Relaxed crystal structures

ZrCo2Ag (P4/mmm), relaxed in r2SCAN:
{"group": "P4/mmm", "cell": {"a": 4.028, "c": 3.552}, "sites": [["Zr", "1a", 0, 0, 0], ["Co", "2e", 0, 0.5, 0.5], ["Ag", "1c", 0.5, 0.5, 0]]}

ZrCo2Ag (Fm-3m), relaxed in r2SCAN:
{"group": "Fm-3m", "cell": {"a": 6.251}, "sites": [["Zr", "4a", 0, 0, 0], ["Ag", "4b", 0.5, 0.5, 0.5], ["Co", "8c", 0.25, 0.25, 0.25]]}

ZrCo2Ag (P4/nmm), relaxed in r2SCAN:
{"group": "P4/nmm", "origin": 2, "cell": {"a": 2.986, "c": 13.679}, "sites": [["Co", "2c", 0.25, 0.25, 0.0457], ["Co", "2c", 0.25, 0.25, 0.8608], ["Zr", "2c", 0.25, 0.25, 0.2629], ["Ag", "2c", 0.25, 0.25, 0.5722]]}

ZrCo2Ag (P3), relaxed in r2SCAN:
{"group": "P3", "cell": {"a": 4.903, "c": 17.216}, "sites": [["Co", "3d", 0.4993, -0.0015, 0], ["Zr", "1a", 0, 0, 0.0909], ["Co", "1c", "2/3", "1/3", 0.1201], ["Zr", "1b", "1/3", "2/3", 0.1486], ["Co", "3d", 0.8332, 0.6661, 0.2363], ["Zr", "1b", "1/3", "2/3", 0.3234], ["Co", "1a", 0, 0, 0.352], ["Zr", "1c", "2/3", "1/3", 0.3857], ["Co", "3d", 0.1686, 0.3356, 0.4689], ["Zr", "1c", "2/3", "1/3", 0.565], ["Co", "1b", "1/3", "2/3", 0.583], ["Ag", "1a", 0, 0, 0.5992], ["Ag", "3d", 0.3366, -0.0021, 0.7264], ["Ag", "1b", "1/3", "2/3", 0.863], ["Ag", "1c", "2/3", "1/3", 0.8618], ["Zr", "1a", 0, 0, 0.914]]}

ZrCo2Ag (P3), relaxed in r2SCAN:
{"group": "P3", "cell": {"a": 4.926, "c": 50.746}, "sites": [["Co", "3d", 0.4986, -0.0019, 0], ["Zr", "1a", 0, 0, 0.0299], ["Co", "1c", "2/3", "1/3", 0.0407], ["Zr", "1b", "1/3", "2/3", 0.05], ["Co", "3d", 0.8336, 0.6672, 0.0796], ["Zr", "1b", "1/3", "2/3", 0.1093], ["Co", "1a", 0, 0, 0.1191], ["Zr", "1c", "2/3", "1/3", 0.1289], ["Co", "3d", 0.1667, 0.3333, 0.1585], ["Zr", "1c", "2/3", "1/3", 0.1882], ["Co", "1b", "1/3", "2/3", 0.198], ["Zr", "1a", 0, 0, 0.2078], ["Co", "3d", 0.5, 0, 0.2374], ["Zr", "1a", 0, 0, 0.267], ["Co", "1c", "2/3", "1/3", 0.2768], ["Zr", "1b", "1/3", "2/3", 0.2866], ["Co", "3d", 0.8333, 0.6666, 0.3162], ["Zr", "1b", "1/3", "2/3", 0.3459], ["Co", "1a", 0, 0, 0.3557], ["Zr", "1c", "2/3", "1/3", 0.3655], ["Co", "3d", 0.1666, 0.3333, 0.3951], ["Zr", "1c", "2/3", "1/3", 0.4247], ["Co", "1b", "1/3", "2/3", 0.4345], ["Zr", "1a", 0, 0, 0.4444], ["Co", "3d", 0.4999, -0.0002, 0.4739], ["Zr", "1a", 0, 0, 0.5037], ["Co", "1c", "2/3", "1/3", 0.5133], ["Zr", "1b", "1/3", "2/3", 0.5231], ["Co", "3d", 0.8331, 0.6662, 0.5529], ["Zr", "1b", "1/3", "2/3", 0.5822], ["Co", "1a", 0, 0, 0.592], ["Zr", "1c", "2/3", "1/3", 0.603], ["Co", "3d", 0.1689, 0.3364, 0.6314], ["Zr", "1c", "2/3", "1/3", 0.6638], ["Co", "1b", "1/3", "2/3", 0.6701], ["Ag", "1a", 0, 0, 0.6755], ["Ag", "3d", 0.3424, -0.0011, 0.718], ["Ag", "3d", 0.6673, 0.0005, 0.7658], ["Ag", "1a", 0, 0, 0.8131], ["Ag", "1b", "1/3", "2/3", 0.8132], ["Ag", "1c", "2/3", "1/3", 0.8134], ["Ag", "3d", 0.3332, -0.0001, 0.8607], ["Ag", "3d", 0.6717, 0.0001, 0.9083], ["Ag", "1b", "1/3", "2/3", 0.9536], ["Ag", "1c", "2/3", "1/3", 0.9536], ["Zr", "1a", 0, 0, 0.9702]]}

ZrCo2 (P63/mmc), relaxed in r2SCAN:
{"group": "P6_3/mmc", "cell": {"a": 4.898, "c": 8.077}, "sites": [["Zr", "4f", "1/3", "2/3", 0.0621], ["Co", "2a", 0, 0, 0], ["Co", "6h", 0.8322, 0.6644, 0.25]]}

ZrCo2Ag (P3), relaxed in r2SCAN:
{"group": "P3", "cell": {"a": 4.928, "c": 42.489}, "sites": [["Co", "3d", 0.498, -0.004, 0], ["Zr", "1a", 0, 0, 0.0342], ["Co", "1c", "2/3", "1/3", 0.0462], ["Zr", "1b", "1/3", "2/3", 0.0585], ["Co", "3d", 0.833, 0.6659, 0.0935], ["Zr", "1b", "1/3", "2/3", 0.129], ["Co", "1a", 0, 0, 0.1403], ["Zr", "1c", "2/3", "1/3", 0.1528], ["Co", "3d", 0.1656, 0.3313, 0.1877], ["Zr", "1c", "2/3", "1/3", 0.2234], ["Co", "1b", "1/3", "2/3", 0.2337], ["Zr", "1a", 0, 0, 0.2496], ["Co", "3d", 0.4967, -0.0067, 0.2809], ["Zr", "1a", 0, 0, 0.3267], ["Co", "1b", "1/3", "2/3", 0.3285], ["Co", "1c", "2/3", "1/3", 0.3252], ["Co", "3d", 0.5034, 0.0067, 0.3727], ["Zr", "1a", 0, 0, 0.4038], ["Co", "1c", "2/3", "1/3", 0.42], ["Zr", "1b", "1/3", "2/3", 0.4302], ["Co", "3d", 0.8344, 0.6689, 0.4659], ["Zr", "1b", "1/3", "2/3", 0.5007], ["Co", "1a", 0, 0, 0.5134], ["Zr", "1c", "2/3", "1/3", 0.5252], ["Co", "3d", 0.169, 0.3377, 0.5594], ["Zr", "1c", "2/3", "1/3", 0.5976], ["Co", "1b", "1/3", "2/3", 0.6086], ["Zr", "1a", 0, 0, 0.6123], ["Ag", "3d", 0.3465, 0.0004, 0.6658], ["Ag", "3d", 0.6689, -0.0005, 0.7229], ["Ag", "1a", 0, 0, 0.7803], ["Ag", "1b", "1/3", "2/3", 0.7797], ["Ag", "1c", "2/3", "1/3", 0.7791], ["Ag", "3d", 0.3361, 0.0022, 0.8365], ["Ag", "3d", 0.667, -0.0129, 0.8937], ["Zr", "1c", "2/3", "1/3", 0.9471], ["Co", "1b", "1/3", "2/3", 0.9509], ["Zr", "1a", 0, 0, 0.9618]]}

ZrCo2Ag (Pmma), relaxed in r2SCAN:
{"group": "Pmma", "cell": {"a": 4.727, "b": 3.925, "c": 6.648}, "sites": [["Zr", "2f", 0.25, 0.5, 0.2899], ["Ag", "2e", 0.25, 0, 0.6258], ["Co", "2a", 0, 0, 0], ["Co", "2f", 0.25, 0.5, 0.9074]]}

ZrCo2Ag (P-1), relaxed in r2SCAN:
{"group": "P-1", "cell": {"a": 4.886, "b": 4.904, "c": 34.397, "alpha": 89.42, "beta": 88.93, "gamma": 60.15}, "sites": [["Zr", "2i", 0.0291, 0.3376, 0.2536], ["Zr", "2i", 0.0406, 0.338, 0.166], ["Zr", "2i", 0.3075, 0.9974, 0.7172], ["Zr", "2i", 0.3196, 0.9987, 0.6283], ["Zr", "2i", 0.377, 0.6735, 0.1354], ["Zr", "2i", 0.3893, 0.6701, 0.0469], ["Co", "2i", 0.0491, 0.3541, 0.0366], ["Co", "2i", 0.0356, 0.8375, 0.21], ["Co", "2i", 0.117, 0.8258, 0.9066], ["Co", "2i", 0.1183, 0.3261, 0.9062], ["Co", "2i", 0.185, 0.0039, 0.3283], ["Co", "2i", 0.1853, 0.501, 0.3283], ["Co", "2i", 0.2917, 0.9938, 0.8478], ["Co", "2i", 0.312, 0.4988, 0.6716], ["Co", "2i", 0.361, 0.6699, 0.2684], ["Co", "2i", 0.3807, 0.1744, 0.0933], ["Co", "2i", 0.4656, 0.1628, 0.79], ["Co", "2i", 0.4658, 0.6612, 0.79], ["Ag", "2i", 0.0017, 0.3284, 0.5355], ["Ag", "2i", 0.011, 0.3343, 0.3971], ["Ag", "2i", 0.2708, 0.9962, 0.9741], ["Ag", "2i", 0.3305, 0.6706, 0.5355], ["Ag", "2i", 0.3406, 0.0006, 0.4643], ["Ag", "2i", 0.3442, 0.6679, 0.3972]]}
